Relaxed structures from a DFT study of S at the coincidence interface of Rh(111) with N-terminated TiN(111)

They can include metastable forms and reference structures, such as a clean host or a free molecule. Learned potentials proposed many of the starting structures, and made any amorphous part.

A slab (N52Rh96STi39), relaxed in r2SCAN with the first 42 atoms held:
188
Lattice="10.7495 0 0 -5.3747 9.3093 0 0 0 32.72" pbc="T T F"
Ti 4.55 0.288 12.48
Ti 7.422 0.958 12.477
Ti -0.469 1.658 12.48
Ti 2.421 2.4 12.529
Ti 5.373 3.112 12.477
Ti 8.263 3.81 12.477
Ti 0.378 4.551 12.488
Ti 3.299 5.223 12.488
Ti 6.228 5.936 12.48
Ti -1.627 6.724 12.529
Ti 1.257 7.416 12.488
Ti 4.141 8.067 12.529
Ti -3.73 8.833 12.622
N 0.759 2.892 13.415
N 3.698 3.566 13.418
N -1.256 5.034 13.418
N 1.645 5.73 13.367
N 4.545 6.382 13.415
N -0.37 7.916 13.415
N 2.493 8.59 13.418
N 2.907 0.768 13.537
N 5.789 1.435 13.547
N 8.667 2.158 13.547
N 6.601 4.289 13.547
N -3.284 7.118 13.537
N 5.31 9.304 13.537
Rh 4.339 1.011 15.246
Rh 9.76 1.114 15.246
Rh 6.96 5.757 15.246
Rh 1.761 1.071 15.317
Rh 6.95 1.084 15.296
Rh 8.39 3.339 15.296
Rh 0.394 3.373 15.324
Rh 3.078 3.438 15.32
Rh 5.717 3.459 15.296
Rh -1.057 5.635 15.32
Rh 1.645 5.73 15.347
Rh 4.311 5.826 15.324
Rh -2.448 7.959 15.317
Rh 0.228 7.992 15.324
Rh 2.913 8.118 15.32
Rh 5.621 8.16 15.317
S 5.475 5.28 5.31
N 6.521 4.465 6.347
N 4.708 6.356 6.351
N 2.88 0.716 6.511
N 5.788 1.441 6.485
N 8.639 2.159 6.486
N 0.796 2.865 6.501
N -1.268 5.038 6.517
N 1.67 5.736 6.481
N -0.409 7.885 6.493
N 2.502 8.56 6.481
N 5.376 9.291 6.527
N 3.683 3.554 6.585
N -3.311 7.172 6.555
Ti 6.985 2.63 7.236
Ti 2.903 6.889 7.238
Ti 9.086 0.486 7.276
Ti 1.23 1.207 7.299
Ti 4.115 1.862 7.319
Ti -0.862 3.351 7.277
Ti 2.007 4.043 7.308
Ti 0.009 6.227 7.274
Ti -2.047 8.37 7.308
Ti 0.851 9.061 7.264
Ti -2.84 5.558 7.387
Ti 5.845 7.711 7.405
Ti 4.834 4.66 7.515
N 7.43 0.963 8.748
N 4.535 0.241 8.789
N -0.431 1.671 8.792
N 2.452 2.373 8.813
N 5.372 3.097 8.784
N 8.236 3.836 8.755
N 0.412 4.533 8.783
N 3.3 5.261 8.787
N 6.196 5.971 8.831
N -1.657 6.696 8.785
N 1.247 7.394 8.753
N 4.143 8.091 8.768
N -3.729 8.832 8.805
Ti 5.794 1.445 9.931
Ti 8.666 2.173 9.926
Ti 0.799 2.864 9.938
Ti 1.668 5.737 9.912
Ti -0.407 7.882 9.931
Ti 2.506 8.619 9.924
Ti 10.737 0.009 9.985
Ti 2.86 0.701 9.978
Ti 3.702 3.544 9.978
Ti 6.619 4.302 9.961
Ti -1.255 5.022 9.955
Ti 4.562 6.455 9.965
Ti -3.315 7.164 10.009
N -0.842 3.339 11.145
N 2.054 4.055 11.129
N -0.003 6.215 11.119
N 2.888 6.931 11.121
N 0.821 9.081 11.133
N 9.076 0.485 11.156
N 1.23 1.187 11.189
N 4.133 1.908 11.164
N 7.023 2.623 11.159
N 4.958 4.77 11.155
N -2.894 5.486 11.171
N 5.786 7.653 11.196
N -2.074 8.362 11.186
Rh 0.305 0.335 17.485
Rh 3.019 0.28 17.485
Rh 5.675 0.287 17.488
Rh 8.348 0.323 17.488
Rh -1.029 2.632 17.488
Rh 1.682 2.632 17.504
Rh 4.36 2.629 17.488
Rh 7.02 2.627 17.512
Rh -2.398 4.929 17.488
Rh 0.308 4.947 17.509
Rh 2.992 4.963 17.509
Rh 5.665 4.963 17.488
Rh -1.056 7.247 17.504
Rh -3.761 7.265 17.486
Rh 1.637 7.28 17.508
Rh 4.311 7.311 17.504
Rh 0.303 1.846 19.678
Rh 2.99 1.846 19.689
Rh 5.676 1.85 19.68
Rh 8.364 1.851 19.68
Rh -1.045 4.178 19.684
Rh 1.646 4.174 19.695
Rh 4.335 4.177 19.684
Rh 7.019 4.179 19.68
Rh -2.39 6.506 19.689
Rh 0.298 6.508 19.695
Rh 2.992 6.509 19.695
Rh 5.68 6.509 19.679
Rh -3.73 8.833 19.682
Rh -1.047 8.834 19.679
Rh 1.645 8.836 19.685
Rh 4.336 8.836 19.689
Rh 1.647 1.076 21.893
Rh 4.336 1.073 21.89
Rh 7.023 1.077 21.893
Rh 9.709 1.078 21.89
Rh 0.301 3.406 21.889
Rh 2.991 3.401 21.892
Rh 5.678 3.4 21.893
Rh 8.363 3.403 21.893
Rh -1.042 5.73 21.892
Rh 1.646 5.73 21.893
Rh 4.332 5.727 21.889
Rh 7.018 5.729 21.89
Rh -2.384 8.057 21.893
Rh 0.306 8.057 21.889
Rh 2.99 8.059 21.893
Rh 5.676 8.057 21.892
Rh 0.302 0.301 24.071
Rh 2.989 0.298 24.071
Rh 5.677 0.298 24.07
Rh 8.366 0.3 24.072
Rh -1.042 2.628 24.07
Rh 1.643 2.626 24.07
Rh 4.331 2.624 24.071
Rh 7.019 2.627 24.072
Rh -2.389 4.956 24.071
Rh 0.299 4.955 24.075
Rh 2.988 4.952 24.074
Rh 5.674 4.954 24.07
Rh -3.732 7.282 24.071
Rh -1.043 7.282 24.07
Rh 1.646 7.282 24.075
Rh 4.333 7.281 24.07
Rh 2.993 1.85 26.224
Rh 0.304 1.851 26.224
Rh 5.68 1.851 26.225
Rh 8.365 1.851 26.225
Rh -1.04 4.178 26.225
Rh 1.648 4.177 26.224
Rh 4.336 4.177 26.225
Rh 7.023 4.177 26.225
Rh -2.384 6.504 26.224
Rh 0.304 6.506 26.224
Rh 2.992 6.506 26.224
Rh 5.679 6.505 26.224
Rh -3.727 8.833 26.224
Rh -1.039 8.833 26.224
Rh 1.648 8.834 26.226
Rh 4.335 8.834 26.224

A slab (N52Rh96STi39), relaxed in r2SCAN with the first 42 atoms held:
188
Lattice="10.7495 0 0 -5.3747 9.3093 0 0 0 32.72" pbc="T T F"
Ti 4.55 0.288 12.48
Ti 7.422 0.958 12.477
Ti -0.469 1.658 12.48
Ti 2.421 2.4 12.529
Ti 5.373 3.112 12.477
Ti 8.263 3.81 12.477
Ti 0.378 4.551 12.488
Ti 3.299 5.223 12.488
Ti 6.228 5.936 12.48
Ti -1.627 6.724 12.529
Ti 1.257 7.416 12.488
Ti 4.141 8.067 12.529
Ti -3.73 8.833 12.622
N 0.759 2.892 13.415
N 3.698 3.566 13.418
N -1.256 5.034 13.418
N 1.645 5.73 13.367
N 4.545 6.382 13.415
N -0.37 7.916 13.415
N 2.493 8.59 13.418
N 2.907 0.768 13.537
N 5.789 1.435 13.547
N 8.667 2.158 13.547
N 6.601 4.289 13.547
N -3.284 7.118 13.537
N 5.31 9.304 13.537
Rh 4.339 1.011 15.246
Rh 9.76 1.114 15.246
Rh 6.96 5.757 15.246
Rh 1.761 1.071 15.317
Rh 6.95 1.084 15.296
Rh 8.39 3.339 15.296
Rh 0.394 3.373 15.324
Rh 3.078 3.438 15.32
Rh 5.717 3.459 15.296
Rh -1.057 5.635 15.32
Rh 1.645 5.73 15.347
Rh 4.311 5.826 15.324
Rh -2.448 7.959 15.317
Rh 0.228 7.992 15.324
Rh 2.913 8.118 15.32
Rh 5.621 8.16 15.317
S 8.622 2.176 4.826
N 2.871 0.714 6.511
N 5.771 1.441 6.511
N 8.679 2.144 6.454
N 0.81 2.869 6.513
N 3.707 3.579 6.5
N 6.603 4.295 6.512
N -1.238 5.014 6.514
N 1.647 5.733 6.495
N 4.545 6.444 6.502
N -3.31 7.159 6.511
N -0.422 7.891 6.501
N 2.486 8.596 6.514
N 5.359 9.299 6.523
Ti 1.225 1.193 7.288
Ti 4.106 1.906 7.28
Ti 6.937 2.651 7.333
Ti -0.777 3.406 7.343
Ti 2.065 4.064 7.271
Ti 4.939 4.779 7.274
Ti -2.902 5.492 7.28
Ti 0 6.226 7.27
Ti 2.887 6.911 7.272
Ti 5.789 7.624 7.29
Ti -2.076 8.356 7.287
Ti 0.821 9.076 7.272
Ti 9.111 0.396 7.354
N 4.533 0.238 8.81
N 7.44 0.96 8.793
N -0.427 1.668 8.807
N 2.47 2.379 8.809
N 5.375 3.102 8.781
N 8.263 3.814 8.792
N 0.399 4.526 8.786
N 3.3 5.255 8.794
N 6.197 5.979 8.809
N -1.665 6.692 8.809
N 1.224 7.399 8.797
N 4.129 8.124 8.796
N -3.729 8.834 8.826
Ti 5.798 1.424 9.94
Ti 8.669 2.16 9.939
Ti 0.81 2.854 9.943
Ti 3.725 3.555 9.937
Ti 6.608 4.295 9.939
Ti -1.281 5.025 9.942
Ti 1.638 5.72 9.914
Ti 4.539 6.445 9.934
Ti -0.416 7.884 9.93
Ti 2.48 8.61 9.946
Ti 0.001 0.007 9.978
Ti 2.884 0.711 9.966
Ti -3.319 7.173 9.968
N -0.841 3.339 11.148
N 2.06 4.055 11.121
N 4.958 4.774 11.142
N -0.01 6.21 11.124
N 2.888 6.919 11.121
N 0.815 9.076 11.149
N 9.082 0.481 11.163
N 1.237 1.186 11.189
N 4.131 1.912 11.16
N 7.018 2.628 11.162
N -2.906 5.489 11.164
N 5.785 7.645 11.185
N -2.084 8.358 11.185
Rh 0.305 0.336 17.486
Rh 3.02 0.28 17.485
Rh 5.676 0.287 17.487
Rh 8.349 0.323 17.488
Rh -1.029 2.633 17.488
Rh 1.682 2.632 17.504
Rh 4.361 2.63 17.488
Rh 7.02 2.627 17.511
Rh -2.397 4.929 17.488
Rh 0.308 4.948 17.508
Rh 2.992 4.963 17.508
Rh 5.666 4.963 17.488
Rh -1.055 7.248 17.504
Rh -3.761 7.266 17.485
Rh 1.637 7.281 17.508
Rh 4.311 7.312 17.504
Rh 0.303 1.847 19.678
Rh 2.991 1.847 19.688
Rh 5.676 1.851 19.679
Rh 8.365 1.852 19.679
Rh -1.044 4.178 19.683
Rh 1.647 4.175 19.694
Rh 4.335 4.178 19.684
Rh 7.02 4.179 19.679
Rh -2.39 6.507 19.688
Rh 0.298 6.508 19.694
Rh 2.993 6.509 19.695
Rh 5.68 6.51 19.678
Rh -3.729 8.833 19.68
Rh -1.047 8.835 19.678
Rh 1.646 8.836 19.684
Rh 4.336 8.837 19.689
Rh 1.647 1.077 21.892
Rh 4.337 1.074 21.889
Rh 7.024 1.078 21.892
Rh 9.71 1.08 21.889
Rh 0.302 3.407 21.887
Rh 2.992 3.402 21.891
Rh 5.679 3.401 21.892
Rh 8.363 3.405 21.892
Rh -1.042 5.731 21.89
Rh 1.647 5.731 21.891
Rh 4.333 5.728 21.887
Rh 7.019 5.73 21.888
Rh -2.384 8.058 21.891
Rh 0.307 8.058 21.888
Rh 2.991 8.06 21.891
Rh 5.677 8.058 21.891
Rh 0.303 0.302 24.069
Rh 2.99 0.299 24.069
Rh 5.678 0.299 24.069
Rh 8.367 0.301 24.07
Rh -1.041 2.629 24.069
Rh 1.644 2.627 24.068
Rh 4.332 2.624 24.069
Rh 7.02 2.628 24.07
Rh -2.388 4.957 24.069
Rh 0.3 4.957 24.073
Rh 2.989 4.953 24.073
Rh 5.675 4.955 24.068
Rh -3.731 7.283 24.069
Rh -1.042 7.284 24.068
Rh 1.647 7.283 24.073
Rh 4.334 7.282 24.068
Rh 0.305 1.852 26.222
Rh 2.994 1.851 26.222
Rh 5.681 1.853 26.223
Rh 8.366 1.853 26.224
Rh -1.039 4.179 26.224
Rh 1.649 4.178 26.222
Rh 4.337 4.179 26.223
Rh 7.024 4.178 26.223
Rh -2.383 6.506 26.222
Rh 0.305 6.507 26.222
Rh 2.994 6.507 26.222
Rh 5.68 6.506 26.222
Rh -3.726 8.834 26.222
Rh -1.038 8.835 26.222
Rh 1.649 8.835 26.224
Rh 4.336 8.836 26.222

A slab (N52Rh96STi39), relaxed in r2SCAN with the first 42 atoms held:
188
Lattice="10.7495 0 0 -5.3747 9.3093 0 0 0 32.72" pbc="T T F"
Ti 4.55 0.288 12.48
Ti 7.422 0.958 12.477
Ti -0.469 1.658 12.48
Ti 2.421 2.4 12.529
Ti 5.373 3.112 12.477
Ti 8.263 3.81 12.477
Ti 0.378 4.551 12.488
Ti 3.299 5.223 12.488
Ti 6.228 5.936 12.48
Ti -1.627 6.724 12.529
Ti 1.257 7.416 12.488
Ti 4.141 8.067 12.529
Ti -3.73 8.833 12.622
N 0.759 2.892 13.415
N 3.698 3.566 13.418
N -1.256 5.034 13.418
N 1.645 5.73 13.367
N 4.545 6.382 13.415
N -0.37 7.916 13.415
N 2.493 8.59 13.418
N 2.907 0.768 13.537
N 5.789 1.435 13.547
N 8.667 2.158 13.547
N 6.601 4.289 13.547
N -3.284 7.118 13.537
N 5.31 9.304 13.537
Rh 4.339 1.011 15.246
Rh 9.76 1.114 15.246
Rh 6.96 5.757 15.246
Rh 1.761 1.071 15.317
Rh 6.95 1.084 15.296
Rh 8.39 3.339 15.296
Rh 0.394 3.373 15.324
Rh 3.078 3.438 15.32
Rh 5.717 3.459 15.296
Rh -1.057 5.635 15.32
Rh 1.645 5.73 15.347
Rh 4.311 5.826 15.324
Rh -2.448 7.959 15.317
Rh 0.228 7.992 15.324
Rh 2.913 8.118 15.32
Rh 5.621 8.16 15.317
S 0.31 3.007 4.898
N 0.861 2.844 6.427
N 0.011 0.004 6.532
N 2.869 0.709 6.525
N 5.766 1.433 6.504
N 8.657 2.126 6.513
N 3.701 3.586 6.512
N 6.602 4.301 6.5
N -1.251 5.046 6.514
N 1.659 5.717 6.516
N 4.543 6.45 6.5
N -3.317 7.165 6.513
N -0.421 7.879 6.505
N 2.476 8.598 6.505
Ti 9.085 0.475 7.295
Ti 4.116 1.907 7.281
Ti 7.002 2.626 7.273
Ti -0.894 3.364 7.261
Ti 2.112 4.117 7.349
Ti 4.958 4.777 7.269
Ti -2.915 5.5 7.285
Ti -0.006 6.219 7.286
Ti 2.896 6.934 7.274
Ti 5.78 7.626 7.292
Ti -2.069 8.346 7.29
Ti 0.819 9.073 7.272
Ti 1.246 1.112 7.375
N 4.534 0.242 8.813
N 7.432 0.949 8.8
N -0.414 1.671 8.803
N 2.457 2.387 8.806
N 5.366 3.101 8.798
N 8.265 3.821 8.779
N 0.409 4.526 8.791
N 3.296 5.249 8.789
N 6.196 5.974 8.806
N -1.662 6.7 8.812
N 1.229 7.402 8.804
N 4.129 8.109 8.812
N -3.732 8.838 8.816
Ti 5.8 1.43 9.928
Ti 8.682 2.156 9.925
Ti 0.81 2.866 9.934
Ti 6.612 4.287 9.931
Ti -1.259 5.025 9.926
Ti 1.634 5.731 9.924
Ti 4.536 6.425 9.931
Ti -0.414 7.889 9.932
Ti 2.493 8.605 9.937
Ti 2.889 0.718 9.989
Ti 3.719 3.547 9.951
Ti -3.316 7.178 9.971
Ti 5.367 9.308 9.982
N -0.843 3.339 11.144
N 2.058 4.056 11.127
N 4.965 4.771 11.143
N -0.012 6.212 11.127
N 2.89 6.922 11.126
N 0.817 9.08 11.147
N 9.081 0.482 11.162
N 1.233 1.185 11.189
N 4.136 1.913 11.165
N 7.022 2.627 11.157
N -2.905 5.485 11.154
N 5.786 7.643 11.184
N -2.084 8.357 11.188
Rh 0.305 0.336 17.486
Rh 3.019 0.28 17.485
Rh 5.675 0.287 17.487
Rh 8.349 0.323 17.488
Rh -1.029 2.632 17.488
Rh 1.682 2.632 17.504
Rh 4.361 2.63 17.488
Rh 7.02 2.627 17.511
Rh -2.398 4.929 17.488
Rh 0.308 4.948 17.508
Rh 2.992 4.963 17.508
Rh 5.666 4.963 17.488
Rh -1.056 7.248 17.504
Rh -3.761 7.266 17.485
Rh 1.637 7.28 17.508
Rh 4.311 7.312 17.504
Rh 0.303 1.846 19.678
Rh 2.991 1.847 19.688
Rh 5.676 1.85 19.679
Rh 8.364 1.852 19.679
Rh -1.044 4.178 19.683
Rh 1.646 4.175 19.694
Rh 4.335 4.177 19.683
Rh 7.02 4.179 19.679
Rh -2.39 6.507 19.688
Rh 0.298 6.508 19.694
Rh 2.992 6.509 19.695
Rh 5.68 6.51 19.678
Rh -3.729 8.833 19.681
Rh -1.047 8.835 19.678
Rh 1.646 8.836 19.684
Rh 4.336 8.837 19.689
Rh 1.647 1.077 21.892
Rh 4.336 1.073 21.889
Rh 7.023 1.077 21.892
Rh 9.709 1.079 21.889
Rh 0.301 3.406 21.887
Rh 2.992 3.402 21.891
Rh 5.678 3.401 21.892
Rh 8.363 3.404 21.892
Rh -1.042 5.73 21.89
Rh 1.647 5.731 21.891
Rh 4.332 5.727 21.887
Rh 7.018 5.729 21.889
Rh -2.384 8.057 21.891
Rh 0.307 8.058 21.888
Rh 2.991 8.06 21.891
Rh 5.676 8.057 21.891
Rh 0.302 0.301 24.069
Rh 2.989 0.298 24.069
Rh 5.677 0.299 24.069
Rh 8.366 0.301 24.07
Rh -1.042 2.629 24.069
Rh 1.644 2.627 24.068
Rh 4.332 2.624 24.069
Rh 7.02 2.627 24.07
Rh -2.389 4.957 24.069
Rh 0.299 4.956 24.073
Rh 2.988 4.953 24.073
Rh 5.674 4.954 24.069
Rh -3.731 7.282 24.069
Rh -1.042 7.283 24.068
Rh 1.647 7.283 24.073
Rh 4.333 7.281 24.068
Rh 0.304 1.852 26.222
Rh 2.993 1.851 26.222
Rh 5.68 1.853 26.223
Rh 8.365 1.852 26.224
Rh -1.04 4.178 26.224
Rh 1.649 4.178 26.222
Rh 4.337 4.178 26.223
Rh 7.023 4.178 26.224
Rh -2.384 6.505 26.222
Rh 0.304 6.507 26.223
Rh 2.993 6.506 26.222
Rh 5.679 6.506 26.222
Rh -3.726 8.834 26.222
Rh -1.039 8.834 26.222
Rh 1.648 8.835 26.224
Rh 4.336 8.835 26.223

A slab (N52Rh96STi39), relaxed in r2SCAN with the first 42 atoms held:
188
Lattice="10.7495 0 0 -5.3747 9.3093 0 0 0 32.72" pbc="T T F"
Ti 4.55 0.288 12.48
Ti 7.422 0.958 12.477
Ti -0.469 1.658 12.48
Ti 2.421 2.4 12.529
Ti 5.373 3.112 12.477
Ti 8.263 3.81 12.477
Ti 0.378 4.551 12.488
Ti 3.299 5.223 12.488
Ti 6.228 5.936 12.48
Ti -1.627 6.724 12.529
Ti 1.257 7.416 12.488
Ti 4.141 8.067 12.529
Ti -3.73 8.833 12.622
N 0.759 2.892 13.415
N 3.698 3.566 13.418
N -1.256 5.034 13.418
N 1.645 5.73 13.367
N 4.545 6.382 13.415
N -0.37 7.916 13.415
N 2.493 8.59 13.418
N 2.907 0.768 13.537
N 5.789 1.435 13.547
N 8.667 2.158 13.547
N 6.601 4.289 13.547
N -3.284 7.118 13.537
N 5.31 9.304 13.537
Rh 4.339 1.011 15.246
Rh 9.76 1.114 15.246
Rh 6.96 5.757 15.246
Rh 1.761 1.071 15.317
Rh 6.95 1.084 15.296
Rh 8.39 3.339 15.296
Rh 0.394 3.373 15.324
Rh 3.078 3.438 15.32
Rh 5.717 3.459 15.296
Rh -1.057 5.635 15.32
Rh 1.645 5.73 15.347
Rh 4.311 5.826 15.324
Rh -2.448 7.959 15.317
Rh 0.228 7.992 15.324
Rh 2.913 8.118 15.32
Rh 5.621 8.16 15.317
S 7.019 2.627 3.415
Ti 7.019 2.627 5.607
N 5.752 1.406 6.374
N 8.711 2.14 6.374
N 6.596 4.336 6.374
N 10.735 0.003 6.536
N 2.889 0.721 6.535
N 0.805 2.87 6.525
N 3.71 3.575 6.514
N -1.255 5.019 6.515
N 1.645 5.73 6.518
N 4.541 6.433 6.525
N -3.315 7.157 6.535
N -0.412 7.888 6.525
N 2.478 8.597 6.514
Ti 9.061 0.527 7.246
Ti 4.18 1.91 7.246
Ti -0.891 3.33 7.241
Ti 4.991 4.734 7.24
Ti -2.932 5.445 7.246
Ti 0.834 9.126 7.241
Ti 1.231 1.199 7.29
Ti 2.048 4.054 7.278
Ti -0.009 6.219 7.277
Ti 2.894 6.918 7.278
Ti 5.776 7.637 7.29
Ti -2.073 8.354 7.29
N 4.552 0.258 8.803
N -0.444 1.675 8.803
N 2.448 2.387 8.836
N 0.412 4.542 8.827
N 3.29 5.257 8.827
N 6.201 5.949 8.802
N -1.652 6.706 8.836
N 1.232 7.392 8.826
N 4.139 8.097 8.836
N -3.73 8.833 8.839
N 7.45 0.897 8.861
N 5.306 3.119 8.861
N 8.303 3.865 8.861
Ti 5.813 1.448 9.858
Ti 8.644 2.171 9.858
Ti 0.792 2.877 9.929
Ti 3.702 3.555 9.936
Ti 6.602 4.262 9.858
Ti -1.268 5.036 9.937
Ti 1.644 5.73 9.915
Ti 4.542 6.418 9.929
Ti -0.399 7.895 9.929
Ti 2.5 8.599 9.937
Ti 2.871 0.726 9.968
Ti -3.302 7.171 9.968
Ti 5.366 9.294 9.968
N 7.019 2.627 11.14
N -0.847 3.335 11.147
N 2.041 4.053 11.137
N 4.965 4.77 11.147
N -0.006 6.225 11.138
N 2.899 6.912 11.137
N 0.816 9.085 11.147
N 9.088 0.483 11.161
N 1.23 1.184 11.182
N 4.128 1.908 11.161
N -2.907 5.491 11.16
N 5.789 7.644 11.182
N -2.085 8.362 11.182
Rh 0.304 0.336 17.485
Rh 3.02 0.28 17.485
Rh 5.675 0.286 17.488
Rh 8.349 0.323 17.489
Rh -1.03 2.632 17.488
Rh 1.682 2.631 17.505
Rh 4.36 2.629 17.488
Rh 7.02 2.626 17.511
Rh -2.398 4.929 17.488
Rh 0.307 4.947 17.508
Rh 2.991 4.963 17.508
Rh 5.665 4.963 17.488
Rh -1.056 7.248 17.504
Rh -3.761 7.265 17.485
Rh 1.637 7.28 17.508
Rh 4.311 7.311 17.504
Rh 0.303 1.846 19.679
Rh 2.991 1.846 19.688
Rh 5.675 1.85 19.68
Rh 8.364 1.851 19.68
Rh -1.045 4.177 19.683
Rh 1.646 4.174 19.695
Rh 4.334 4.177 19.684
Rh 7.019 4.179 19.68
Rh -2.391 6.506 19.688
Rh 0.297 6.508 19.694
Rh 2.992 6.508 19.695
Rh 5.679 6.51 19.679
Rh -3.73 8.832 19.679
Rh -1.048 8.833 19.679
Rh 1.645 8.835 19.684
Rh 4.335 8.836 19.689
Rh 1.646 1.076 21.892
Rh 4.336 1.072 21.889
Rh 7.022 1.076 21.892
Rh 9.708 1.079 21.889
Rh 0.3 3.406 21.888
Rh 2.991 3.401 21.891
Rh 5.677 3.4 21.892
Rh 8.362 3.403 21.892
Rh -1.043 5.729 21.891
Rh 1.646 5.73 21.891
Rh 4.331 5.726 21.888
Rh 7.017 5.729 21.889
Rh -2.385 8.056 21.891
Rh 0.306 8.057 21.888
Rh 2.99 8.059 21.892
Rh 5.676 8.057 21.891
Rh 0.301 0.3 24.069
Rh 2.988 0.297 24.069
Rh 5.676 0.298 24.069
Rh 8.365 0.3 24.07
Rh -1.043 2.628 24.069
Rh 1.643 2.626 24.068
Rh 4.331 2.623 24.07
Rh 7.019 2.626 24.071
Rh -2.39 4.956 24.07
Rh 0.298 4.955 24.073
Rh 2.987 4.952 24.073
Rh 5.673 4.953 24.069
Rh -3.732 7.282 24.069
Rh -1.043 7.282 24.069
Rh 1.646 7.282 24.074
Rh 4.332 7.28 24.069
Rh 2.992 1.85 26.223
Rh 0.303 1.851 26.222
Rh 5.679 1.852 26.224
Rh 8.364 1.851 26.224
Rh -1.041 4.177 26.224
Rh 1.647 4.177 26.223
Rh 4.336 4.177 26.224
Rh 7.022 4.177 26.224
Rh -2.385 6.504 26.222
Rh 0.303 6.506 26.223
Rh 2.992 6.505 26.223
Rh 5.678 6.505 26.222
Rh -3.728 8.832 26.222
Rh -1.04 8.833 26.222
Rh 1.647 8.834 26.224
Rh 4.334 8.834 26.223
